Relaxed structures from a DFT study of an O vacancy holding one H in amorphous InGaZnO4 of low density (5.24 g/cm³)

They can include metastable forms and reference structures, such as a clean host or a free molecule. Learned potentials proposed many of the starting structures, and made any amorphous part.

A periodic cell (Ga24HIn24O95Zn24, charge +1), relaxed in r2SCAN:
168
Lattice="13.1922 0 0 0 13.1922 0 0 0 13.1922" pbc="T T T"
O 3.669 1.813 0.04
O 11.514 2.69 0.338
O 10.036 6.699 0.329
Ga 8.224 0.733 0.44
H 6.386 8.229 0.483
O 12.364 11.709 0.459
O 2.699 12.595 0.489
In 11.595 0.474 0.58
Zn 12.956 3.955 0.771
O 7.196 5.508 0.841
O 0.513 0.831 1.03
Ga 9.916 3.318 1.094
O 12.936 5.925 1.227
O 8.488 2.255 1.426
Zn 7.223 11.171 1.418
O 1.401 9.848 1.594
O 5.367 12.099 1.63
In 1.066 11.939 1.659
O 3.284 4.609 1.781
Zn 4.369 6.287 1.759
O 8.349 12.686 1.793
In 4.109 0.571 1.928
O 2.677 7.307 2.077
In 10.922 6.464 2.19
Zn 5.922 8.585 2.175
Zn 1.035 2.133 2.363
O 10.327 4.452 2.472
In 1.496 5.651 2.513
O 10.955 0.441 2.606
Ga 7.466 5.889 2.59
O 4.295 9.547 2.634
O 0.417 3.863 2.816
Ga 2.566 8.988 2.805
O 7.22 9.842 2.815
O 5.47 1.959 2.881
O 2.795 1.827 2.957
Zn 7.34 2.403 2.962
O 5.802 6.739 2.955
Zn 4.079 3.336 3.068
O 8.936 6.921 3.092
O 3.046 12.319 3.368
Ga 9.26 13.156 3.362
O 7.238 4.295 3.504
O 0.068 11.916 3.455
O 11.957 7.581 3.64
In 4.859 11.251 3.662
Ga 12.266 0.191 3.901
Zn 8.348 8.687 3.914
O 0.392 1.46 4.199
O 8.641 1.478 4.259
Zn 10.055 4.581 4.363
O 6.085 12.787 4.361
O 1.315 6.235 4.509
O 1.826 9.296 4.481
O 4.144 4.39 4.639
Zn 11.455 9.087 4.609
O 9.17 11.734 4.553
In 2.299 0.528 4.735
Zn 5.07 6.047 4.737
Zn 5.464 1.304 4.908
Zn 0.755 10.85 4.944
In 0.07 3.435 4.972
O 11.86 4.99 4.95
Ga 12.755 6.548 4.97
Ga 7.211 4.159 5.328
O 9.719 9.097 5.322
O 11.297 0.167 5.4
O 4.266 7.663 5.368
O 7.24 8.048 5.381
O 5.533 10.433 5.524
In 7.308 11.564 5.536
O 3.731 1.633 5.714
In 2.275 7.668 5.708
O 8.9 4.775 5.773
O 12.234 10.306 5.823
O 6.712 2.515 5.908
Zn 10.65 11.579 5.859
Ga 5.655 8.68 5.973
Ga 8.251 1.497 6.099
Ga 3.487 3.45 6.089
O 1.454 12.3 6.062
O 1.69 3.805 6.216
O 6.34 5.545 6.18
Zn 8.112 6.535 6.197
O 0.046 7.482 6.546
O 12.441 2.781 6.821
O 7.674 13.141 6.855
Ga 9.322 9.05 7.107
In 11.375 1.135 7.219
O 9.472 2.204 7.345
O 8.014 10.392 7.404
Zn 12.424 9.155 7.508
O 4.361 3.886 7.611
O 8.963 7.348 7.707
O 10.447 12.454 7.743
O 2.551 7.183 7.785
Ga 1.194 12.252 7.841
Zn 0.689 3.437 7.878
Zn 6.038 4.777 7.942
O 5.611 8.598 7.862
Ga 0.823 6.707 8.148
O 10.658 9.634 8.272
Zn 8.51 12.318 8.32
O 13.08 0.261 8.51
O 0.314 10.694 8.499
Ga 9.203 3.403 8.749
Ga 6.848 9.684 8.697
O 7.768 4.576 8.789
O 2.713 12.546 8.802
O 0.206 5.183 8.877
In 4.225 7.629 9.063
O 13.129 7.934 9.222
In 11.612 11.561 9.183
O 1.857 2.832 9.278
O 10.316 4.778 9.531
O 5.059 5.695 9.472
In 8.78 6.375 9.533
O 6.097 11.128 9.501
In 3.797 3.838 9.579
O 3.148 9.454 9.645
Zn 2.696 1.066 9.697
In 4.083 11.343 9.723
O 4.404 1.868 9.95
Zn 11.878 6.173 9.898
O 7.868 8.799 9.931
In 1.119 9.399 10.033
O 9.569 2.255 10.219
Zn 9.805 9.312 10.168
O 8.594 12.438 10.205
Ga 13.006 0.967 10.277
O 12.496 2.696 10.451
O 10.44 7.355 10.563
O 11.511 13.146 10.662
Ga 9.728 0.528 10.844
In 0.87 4.047 10.832
O 11.408 10.309 10.789
O 5.134 7.881 11.05
O 2.734 4.902 11.07
O 1.378 0.67 11.195
Zn 6.892 12.069 11.183
In 10.875 3.634 11.303
O 7.74 6.406 11.431
O 4.641 12.506 11.374
In 5.768 5.699 11.5
O 12.51 5.313 11.623
In 5.233 1.564 11.766
O 0.886 10.429 11.812
O 5.213 3.737 11.889
In 7.166 8.809 11.996
O 1.775 7.759 12.131
Ga 3.704 7.768 12.239
Ga 10.485 8.014 12.344
O 9.189 9.263 12.257
O 6.941 0.603 12.352
Ga 12.257 10.423 12.384
O 9.805 0.558 12.69
O 9.418 4.115 12.666
Zn 0.045 6.843 12.705
O 6.603 10.76 12.677
Ga 1.899 1.121 12.904
O 1.324 3.191 12.899
In 3.361 4.05 12.945
Ga 8.583 5.705 12.944
O 12.162 8.572 12.875
O 3.589 9.508 12.886
O 4.328 6.229 13.01
Ga 1.745 9.394 13.071
In 4.497 11.356 13.104

A periodic cell (Ga24HIn24O95Zn24, charge +1), relaxed in HSE06:
168
Lattice="13.1922 0 0 0 13.1922 0 0 0 13.1922" pbc="T T T"
O 3.677 1.83 0.041
H 6.717 7.965 0.052
O 9.97 6.778 0.315
Ga 8.216 0.725 0.447
O 11.515 2.656 0.375
O 12.358 11.71 0.433
O 2.698 12.622 0.5
In 11.579 0.462 0.593
Zn 12.95 3.943 0.772
O 7.233 5.478 0.853
O 0.5 0.83 1.02
Ga 9.924 3.318 1.102
O 12.935 5.915 1.226
O 8.495 2.256 1.415
Zn 7.163 11.173 1.501
O 1.424 9.876 1.602
In 1.051 11.953 1.635
Zn 4.363 6.312 1.739
O 5.298 12.074 1.684
O 3.27 4.629 1.762
O 8.301 12.697 1.819
In 4.085 0.589 1.914
In 10.919 6.464 2.134
O 2.676 7.317 2.135
Zn 1.02 2.135 2.355
O 10.352 4.464 2.46
In 1.496 5.65 2.512
O 10.93 0.399 2.606
Ga 7.483 5.86 2.585
O 0.424 3.871 2.825
Ga 2.52 8.997 2.841
O 4.247 9.575 2.813
O 7.299 9.753 2.786
O 2.781 1.839 2.945
O 5.455 1.956 2.88
Zn 7.335 2.397 2.946
Zn 5.852 8.569 2.909
O 5.787 6.661 2.983
Zn 4.063 3.346 3.053
O 8.96 6.872 3.1
O 0.053 11.922 3.427
O 2.974 12.363 3.378
Ga 9.241 13.13 3.371
O 7.265 4.278 3.515
O 11.925 7.558 3.622
In 4.738 11.34 3.745
Ga 12.25 0.184 3.888
Zn 8.44 8.644 3.913
O 0.357 1.469 4.184
O 8.618 1.442 4.262
Zn 10.068 4.65 4.349
O 6.037 12.79 4.415
O 1.301 6.247 4.496
O 1.774 9.293 4.51
O 4.095 4.383 4.637
Zn 11.442 9.073 4.594
O 9.134 11.708 4.57
In 2.259 0.575 4.729
Zn 5.049 6.01 4.792
Zn 5.452 1.34 4.915
Zn 0.733 10.884 4.941
In 0.057 3.434 4.971
O 11.87 4.985 4.977
Ga 12.744 6.547 4.953
Ga 7.254 4.158 5.336
O 7.144 8.014 5.268
O 11.285 0.16 5.387
O 4.266 7.667 5.382
O 9.723 9.002 5.363
O 5.532 10.42 5.514
In 7.276 11.572 5.558
O 3.704 1.631 5.701
In 2.269 7.66 5.685
O 8.912 4.831 5.762
O 12.201 10.315 5.784
O 6.734 2.521 5.91
Zn 10.633 11.585 5.86
Ga 5.643 8.685 6.033
O 1.436 12.343 6.048
Ga 8.246 1.476 6.096
Ga 3.459 3.44 6.086
O 1.668 3.796 6.207
O 6.339 5.513 6.188
Zn 8.065 6.566 6.191
O 0.021 7.484 6.527
O 12.449 2.753 6.813
O 7.667 13.132 6.863
Ga 9.304 9.049 7.137
In 11.375 1.125 7.194
O 9.485 2.173 7.328
O 7.986 10.37 7.412
Zn 12.434 9.172 7.472
O 4.35 3.817 7.603
O 2.536 7.149 7.732
O 8.841 7.378 7.747
O 10.443 12.455 7.743
Ga 1.214 12.287 7.826
Zn 0.675 3.454 7.877
Zn 6.033 4.71 7.936
O 5.619 8.589 7.896
Ga 0.804 6.727 8.126
O 10.665 9.635 8.245
Zn 8.5 12.307 8.33
O 0.318 10.727 8.422
O 13.069 0.26 8.52
Ga 9.212 3.353 8.737
O 7.796 4.516 8.72
Ga 6.843 9.684 8.757
O 2.721 12.57 8.795
O 0.214 5.199 8.866
In 4.156 7.614 9.013
In 11.65 11.601 9.149
O 13.15 7.959 9.198
O 1.843 2.838 9.284
O 5.036 5.652 9.411
O 10.34 4.735 9.501
In 8.811 6.285 9.499
O 6.054 11.147 9.471
In 3.774 3.849 9.561
O 3.054 9.488 9.576
Zn 2.711 1.073 9.721
In 4.046 11.318 9.726
Zn 11.903 6.146 9.892
O 4.396 1.907 10.001
O 7.915 8.92 10.01
In 1.032 9.489 10.021
Zn 9.932 9.297 10.118
O 9.571 2.243 10.229
O 8.55 12.474 10.21
Ga 12.996 0.962 10.289
O 12.495 2.687 10.487
O 10.453 7.324 10.54
O 11.679 10.246 10.67
O 11.494 13.137 10.652
In 0.875 4.026 10.848
Ga 9.715 0.517 10.858
O 4.959 7.815 10.921
O 2.726 4.885 11.075
O 1.37 0.683 11.202
Zn 6.817 12.132 11.162
In 10.869 3.63 11.287
O 7.77 6.215 11.315
In 5.747 5.77 11.427
O 4.633 12.469 11.37
O 12.529 5.302 11.619
In 5.262 1.671 11.796
O 0.948 10.437 11.849
O 5.228 3.801 11.921
In 7.438 9.008 12.076
O 1.794 7.744 12.211
Ga 3.695 7.766 12.224
O 9.469 9.434 12.168
Ga 10.561 8.004 12.31
O 6.918 0.655 12.37
Ga 12.296 10.41 12.371
O 9.795 0.529 12.702
O 9.497 4.157 12.689
Zn 0.093 6.824 12.71
O 6.648 10.855 12.724
Ga 1.9 1.14 12.906
O 1.337 3.191 12.908
In 3.377 4.078 12.939
Ga 8.563 5.707 12.901
O 12.222 8.559 12.863
O 3.634 9.498 12.931
O 4.371 6.262 13.011
Ga 1.789 9.391 13.091
In 4.509 11.362 13.108

A periodic cell (Ga24HIn24O95Zn24, net moment 1 μB), relaxed in r2SCAN:
168
Lattice="13.1922 0 0 0 13.1922 0 0 0 13.1922" pbc="T T T"
O 3.588 1.815 0.072
O 11.257 2.775 0.245
O 12.215 11.803 0.332
Ga 8.156 0.705 0.418
In 11.465 0.638 0.529
O 9.8 7.218 0.502
O 2.551 12.677 0.587
Zn 12.7 3.956 0.801
O 0.375 0.864 1.024
Ga 9.465 3.775 0.975
H 5.641 9.048 0.973
O 7.809 5.117 1.081
O 12.867 5.938 1.175
O 8.378 2.329 1.265
O 5.329 12.254 1.34
In 0.832 11.842 1.448
O 1.519 9.818 1.451
O 3.265 4.648 1.778
Zn 4.344 6.326 1.792
O 8.212 12.819 1.909
In 4.015 0.529 2.021
In 10.873 6.53 2.117
O 2.658 7.323 2.138
Zn 0.985 2.163 2.316
O 10.367 4.506 2.444
In 1.433 5.653 2.46
Zn 6.772 11.686 2.478
O 10.937 0.434 2.567
Zn 5.819 8.758 2.622
Ga 7.5 5.861 2.694
O 0.335 3.881 2.793
Ga 2.491 9.017 2.812
O 5.462 1.896 2.896
Zn 7.332 2.44 2.878
O 4.17 9.72 2.935
O 2.74 1.898 2.965
Zn 4.095 3.334 3.045
O 5.856 6.779 2.953
O 8.938 6.884 3.291
Ga 9.296 0.03 3.384
O 7.12 9.979 3.398
O 0.045 11.848 3.358
O 3.011 12.444 3.538
O 7.078 4.269 3.561
O 11.964 7.565 3.608
Ga 12.259 0.13 3.821
O 0.314 1.453 4.137
Zn 8.364 8.596 4.058
O 8.606 1.518 4.247
O 5.99 12.511 4.24
Zn 10.049 4.634 4.314
In 4.329 11.164 4.382
O 1.323 6.167 4.495
O 1.841 9.331 4.536
O 9.168 11.757 4.495
O 4.115 4.366 4.632
Zn 11.481 9.072 4.571
Zn 5.088 5.991 4.723
In 2.207 0.718 4.813
Zn 5.554 1.155 4.821
In 0.001 3.415 4.941
Ga 12.759 6.529 4.935
Zn 0.746 10.91 4.927
O 11.839 4.993 5.007
O 11.308 0.102 5.338
O 4.292 7.645 5.306
O 9.758 9.203 5.332
Ga 7.19 4.055 5.375
In 7.322 11.299 5.441
O 7.291 8.054 5.612
O 3.867 1.526 5.687
O 8.892 4.667 5.734
In 2.291 7.624 5.695
O 12.261 10.303 5.758
Zn 10.627 11.508 5.798
O 6.677 2.405 5.925
O 5.405 10.38 5.943
Ga 8.23 1.407 6.095
Ga 3.563 3.332 6.055
O 1.721 3.38 6.112
O 1.514 12.324 6.054
O 6.332 5.493 6.171
Ga 5.633 8.554 6.15
Zn 8.132 6.405 6.29
O 0.095 7.462 6.482
O 7.641 12.986 6.696
O 12.393 2.739 6.799
Ga 9.331 8.975 7.102
In 11.359 1.067 7.164
O 9.44 2.077 7.37
Zn 12.526 9.13 7.426
O 8.005 10.294 7.395
O 4.363 3.785 7.6
O 2.569 7.079 7.746
O 9.182 7.236 7.658
O 10.44 12.386 7.681
Zn 0.7 3.319 7.831
Ga 1.265 12.187 7.843
Zn 5.982 4.782 7.962
O 5.603 8.381 7.997
Ga 0.833 6.644 8.112
O 10.738 9.626 8.168
Zn 8.496 12.22 8.204
O 0.395 10.616 8.378
O 13.091 0.181 8.501
O 7.802 4.56 8.556
Ga 9.207 3.379 8.711
Ga 6.858 9.527 8.713
O 0.282 5.071 8.794
O 2.761 12.502 8.83
O 13.03 7.815 9.122
In 11.715 11.544 9.07
O 1.825 2.72 9.275
In 4.081 7.612 9.256
O 10.351 4.752 9.44
O 4.904 5.62 9.446
In 3.711 3.772 9.539
In 8.805 6.323 9.509
O 6.045 10.981 9.452
O 2.941 9.383 9.556
In 4.006 11.127 9.737
Zn 2.704 0.975 9.799
Zn 11.887 6.134 9.845
O 8.102 8.71 9.79
Zn 10.172 9.175 9.976
O 4.374 1.858 10.09
O 8.438 12.544 10.071
In 0.909 9.287 10.179
Ga 12.942 0.927 10.264
O 9.478 2.301 10.267
O 12.428 2.647 10.456
O 11.404 13.1 10.546
O 12 10.145 10.574
O 10.465 7.312 10.665
Ga 9.64 0.532 10.786
In 0.819 3.987 10.816
O 5.332 7.934 10.94
Zn 6.701 12.23 10.932
O 2.706 4.78 11.1
O 1.302 0.647 11.232
O 7.73 5.827 11.184
In 10.817 3.68 11.326
O 4.674 12.309 11.348
In 5.702 5.739 11.398
O 12.511 5.283 11.551
O 1.437 7.777 11.828
In 7.633 9.39 11.772
In 5.246 1.71 11.91
O 9.674 9.713 11.895
O 1.085 10.502 11.963
O 5.222 3.801 12.09
O 6.892 0.573 12.288
Ga 12.399 10.44 12.349
Ga 10.557 8.176 12.37
O 9.693 0.424 12.637
O 9.698 4.746 12.64
Zn 13.175 6.829 12.63
O 3.733 9.47 12.748
Ga 5.176 8.166 12.8
Ga 1.771 1.226 12.928
Ga 8.383 6.196 12.894
Ga 1.924 9.132 12.944
O 1.23 3.186 12.958
In 3.304 4.046 12.973
O 7.18 7.763 12.978
O 12.197 8.666 12.982
O 4.587 6.425 13.095
In 4.122 11.43 13.134

A periodic cell (Ga24HIn24O95Zn24, net moment 1 μB), relaxed in HSE06:
168
Lattice="13.1922 0 0 0 13.1922 0 0 0 13.1922" pbc="T T T"
O 3.604 1.794 0.065
O 11.262 2.764 0.234
O 12.211 11.796 0.324
Ga 8.162 0.716 0.411
In 11.466 0.638 0.543
O 9.822 7.164 0.465
O 2.547 12.668 0.59
Zn 12.678 3.952 0.825
H 5.679 9.141 0.915
O 0.373 0.85 1.019
Ga 9.398 3.81 0.968
O 7.803 5.139 1.071
O 12.861 5.93 1.192
O 8.355 2.338 1.259
O 1.519 9.819 1.443
In 0.821 11.829 1.424
O 5.314 12.231 1.356
O 3.253 4.643 1.766
Zn 4.319 6.331 1.769
O 8.236 12.832 1.904
In 4.03 0.526 2.015
In 10.845 6.53 2.121
O 2.627 7.311 2.123
Zn 0.992 2.147 2.317
O 10.34 4.515 2.426
In 1.423 5.644 2.455
Zn 6.802 11.695 2.464
O 10.958 0.419 2.577
Zn 5.828 8.755 2.567
Ga 7.486 5.871 2.687
O 0.347 3.866 2.799
Ga 2.471 8.999 2.805
O 5.455 1.89 2.908
Zn 7.327 2.429 2.889
O 5.84 6.776 2.937
O 4.16 9.665 2.942
O 2.746 1.87 2.95
Zn 4.076 3.328 3.054
O 8.914 6.915 3.244
Ga 9.314 0.024 3.388
O 7.105 9.982 3.375
O 0.097 11.875 3.352
O 3.077 12.43 3.541
O 7.094 4.273 3.553
O 11.924 7.529 3.625
Ga 12.286 0.131 3.827
Zn 8.34 8.604 4.066
O 0.346 1.448 4.16
O 8.631 1.513 4.248
O 6.021 12.524 4.247
Zn 10.078 4.601 4.317
In 4.407 11.14 4.319
O 1.314 6.185 4.472
O 1.812 9.291 4.522
O 9.171 11.754 4.503
O 4.123 4.369 4.634
Zn 11.445 9.045 4.579
Zn 5.094 6.003 4.737
In 2.224 0.657 4.785
Zn 5.525 1.164 4.84
Ga 12.757 6.507 4.934
Zn 0.747 10.887 4.923
In 0.04 3.404 4.953
O 11.861 4.956 5.005
O 11.329 0.092 5.337
Ga 7.196 4.059 5.363
O 4.284 7.637 5.355
O 9.735 9.171 5.355
In 7.33 11.327 5.459
O 7.26 8.024 5.593
O 3.815 1.555 5.675
O 8.889 4.686 5.713
In 2.282 7.611 5.688
O 12.253 10.282 5.739
Zn 10.64 11.506 5.804
O 6.697 2.404 5.904
O 5.428 10.386 5.916
Ga 8.244 1.412 6.089
Ga 3.539 3.362 6.061
O 1.506 12.312 6.051
O 1.714 3.553 6.154
O 6.329 5.467 6.186
Ga 5.631 8.567 6.159
Zn 8.115 6.404 6.305
O 0.08 7.438 6.481
O 7.66 13 6.705
O 12.431 2.698 6.79
Ga 9.315 8.974 7.126
In 11.373 1.055 7.154
O 9.465 2.075 7.358
Zn 12.525 9.13 7.43
O 8 10.301 7.389
O 4.369 3.742 7.611
O 2.555 7.097 7.743
O 9.101 7.25 7.714
O 10.461 12.387 7.689
Ga 1.269 12.193 7.839
Zn 0.686 3.358 7.851
Zn 5.984 4.747 7.974
O 5.606 8.422 8.007
Ga 0.826 6.653 8.112
O 10.734 9.621 8.163
Zn 8.512 12.225 8.21
O 0.395 10.626 8.377
O 13.095 0.178 8.505
O 7.807 4.515 8.579
Ga 9.214 3.343 8.725
Ga 6.853 9.571 8.733
O 0.277 5.095 8.823
O 2.766 12.515 8.817
O 13.042 7.832 9.12
In 11.732 11.544 9.07
In 4.081 7.63 9.23
O 1.817 2.727 9.286
O 4.874 5.618 9.438
O 6.02 11.039 9.402
In 3.683 3.778 9.527
O 10.356 4.72 9.452
In 8.821 6.258 9.523
O 2.938 9.394 9.557
In 3.998 11.134 9.716
Zn 2.722 0.981 9.806
O 8.109 8.834 9.834
Zn 11.897 6.114 9.864
Zn 10.169 9.173 9.98
O 4.375 1.895 10.125
O 8.435 12.552 10.078
In 0.912 9.288 10.181
Ga 12.951 0.922 10.264
O 9.496 2.274 10.27
O 12.436 2.638 10.471
O 11.415 13.092 10.541
O 11.995 10.147 10.564
O 10.457 7.3 10.652
Ga 9.656 0.511 10.795
In 0.818 3.969 10.845
O 5.3 7.931 10.917
Zn 6.673 12.263 10.906
O 2.706 4.743 11.123
O 1.31 0.648 11.229
O 7.683 5.875 11.168
In 10.822 3.648 11.344
O 4.659 12.283 11.336
In 5.656 5.758 11.386
O 12.515 5.266 11.57
O 1.438 7.785 11.83
In 7.697 9.45 11.822
In 5.276 1.773 11.923
O 9.728 9.715 11.941
O 1.063 10.493 11.957
O 5.228 3.836 12.149
O 6.875 0.591 12.302
Ga 12.375 10.425 12.344
Ga 10.574 8.149 12.36
O 9.701 0.423 12.644
O 9.628 4.697 12.592
Zn 0.001 6.82 12.648
Ga 5.192 8.204 12.765
O 3.731 9.491 12.757
Ga 1.777 1.204 12.93
Ga 8.358 6.207 12.871
Ga 1.927 9.142 12.935
O 1.241 3.157 12.969
In 3.29 4.002 12.985
O 7.2 7.807 12.964
O 12.203 8.651 12.975
O 4.62 6.478 13.095
In 4.125 11.444 13.125

A periodic cell (Ga24HIn24O95Zn24, charge -1), relaxed in r2SCAN:
168
Lattice="13.1922 0 0 0 13.1922 0 0 0 13.1922" pbc="T T T"
O 3.645 1.875 0.065
O 9.986 6.815 0.314
Ga 8.193 0.743 0.448
O 11.483 2.68 0.408
O 12.248 11.744 0.441
O 2.687 12.668 0.545
In 11.539 0.516 0.59
Zn 12.911 3.965 0.76
O 7.202 5.458 0.841
O 0.47 0.835 1.019
Ga 9.885 3.355 1.109
O 12.864 5.923 1.212
O 8.477 2.259 1.442
O 1.439 9.82 1.502
Zn 7.168 11.172 1.463
In 0.973 11.878 1.494
Zn 4.338 6.33 1.739
O 5.337 12.11 1.668
O 3.259 4.639 1.788
O 8.322 12.688 1.799
In 4.059 0.585 1.978
Zn 5.713 8.613 2.041
O 2.608 7.326 2.066
In 10.864 6.5 2.161
Zn 0.999 2.128 2.357
O 10.307 4.487 2.486
In 1.451 5.662 2.487
O 10.928 0.414 2.622
Ga 7.415 5.896 2.581
O 0.388 3.868 2.817
Ga 2.467 8.995 2.829
O 4.176 9.586 2.799
O 7.09 9.768 2.783
O 5.444 1.967 2.907
O 2.756 1.882 2.989
Zn 7.316 2.416 2.968
O 5.774 6.728 3.001
Zn 4.055 3.369 3.068
O 8.886 6.927 3.118
O 0.118 11.916 3.388
Ga 9.225 13.163 3.371
O 7.223 4.296 3.511
O 3.12 12.4 3.465
O 11.929 7.544 3.642
In 4.856 11.259 3.736
Ga 12.272 0.148 3.875
Zn 8.23 8.673 3.919
O 0.359 1.455 4.192
O 8.633 1.492 4.267
Zn 10.042 4.597 4.367
O 6.123 12.786 4.387
O 1.32 6.207 4.503
O 1.707 9.249 4.502
Zn 11.427 9.053 4.599
O 9.126 11.757 4.57
O 4.177 4.368 4.676
Zn 5.036 6.066 4.731
In 2.276 0.571 4.767
Zn 5.447 1.293 4.913
Zn 0.738 10.872 4.931
In 0.066 3.428 4.967
O 11.848 4.969 4.996
Ga 12.759 6.52 4.961
Ga 7.168 4.163 5.336
O 9.678 9.174 5.267
O 11.333 0.102 5.396
O 4.247 7.68 5.393
O 7.265 8.135 5.541
O 5.515 10.442 5.616
In 7.293 11.559 5.603
In 2.256 7.657 5.747
O 3.736 1.63 5.76
O 8.874 4.752 5.765
O 12.22 10.289 5.782
Zn 10.628 11.534 5.843
O 6.692 2.511 5.914
Ga 8.235 1.501 6.103
Ga 3.503 3.447 6.124
Ga 5.612 8.679 6.069
O 1.433 12.315 6.064
O 1.696 3.772 6.206
O 6.322 5.575 6.17
Zn 8.111 6.516 6.202
O 0.058 7.445 6.525
O 12.467 2.726 6.819
O 7.673 13.153 6.891
Ga 9.278 9.045 7.054
In 11.377 1.099 7.201
O 9.489 2.197 7.317
O 7.995 10.397 7.45
Zn 12.469 9.126 7.471
O 9.119 7.308 7.626
O 4.341 3.916 7.657
O 10.447 12.441 7.748
O 2.55 7.164 7.82
Zn 0.71 3.406 7.873
Ga 1.249 12.176 7.853
Zn 5.976 4.89 7.964
O 5.544 8.574 7.955
Ga 0.833 6.67 8.159
O 10.672 9.659 8.176
Zn 8.526 12.299 8.339
O 0.373 10.615 8.425
O 13.094 0.183 8.542
O 7.77 4.606 8.634
Ga 9.188 3.428 8.691
Ga 6.838 9.627 8.741
O 2.749 12.498 8.826
O 0.211 5.13 8.864
O 13.022 7.862 9.148
In 11.708 11.559 9.123
O 1.839 2.777 9.287
In 4.144 7.706 9.299
O 10.32 4.787 9.458
O 4.99 5.782 9.508
In 8.786 6.395 9.47
In 3.795 3.823 9.635
O 6.05 10.998 9.633
Zn 2.688 1.024 9.702
O 2.989 9.429 9.674
O 8.005 8.698 9.811
O 4.395 1.831 9.932
Zn 11.878 6.194 9.879
In 4.009 11.231 9.859
Zn 10.04 9.261 10.008
O 9.525 2.288 10.194
In 0.907 9.313 10.207
O 8.503 12.514 10.21
Ga 12.982 0.927 10.303
O 12.44 2.643 10.495
O 10.436 7.347 10.606
O 11.881 10.151 10.62
O 11.456 13.102 10.638
Ga 9.694 0.557 10.825
In 0.811 4.018 10.817
O 2.651 4.874 11.043
O 1.36 0.672 11.225
O 5.464 8.005 11.206
Zn 6.819 12.124 11.206
In 10.817 3.687 11.266
O 7.789 6.023 11.255
O 4.628 12.518 11.402
In 5.762 5.759 11.498
O 12.427 5.262 11.608
In 5.18 1.601 11.781
O 5.13 3.764 11.776
O 1.344 7.834 11.891
In 7.44 9.015 11.873
O 9.498 9.646 11.926
O 0.968 10.542 11.961
Ga 10.438 8.147 12.349
O 6.885 0.647 12.39
Ga 12.314 10.421 12.395
O 9.761 0.596 12.673
O 9.47 4.202 12.718
Zn 13.094 6.868 12.695
O 3.597 9.589 12.671
O 6.63 10.799 12.712
Ga 1.872 1.197 12.924
O 1.293 3.209 12.918
In 3.333 4.154 12.923
Ga 8.547 5.792 12.906
O 4.31 6.25 12.963
Ga 4.796 8.148 12.99
O 12.053 8.66 13.032
Ga 1.824 9.226 12.981
H 7.732 7.861 13.162
In 4.439 11.405 13.152
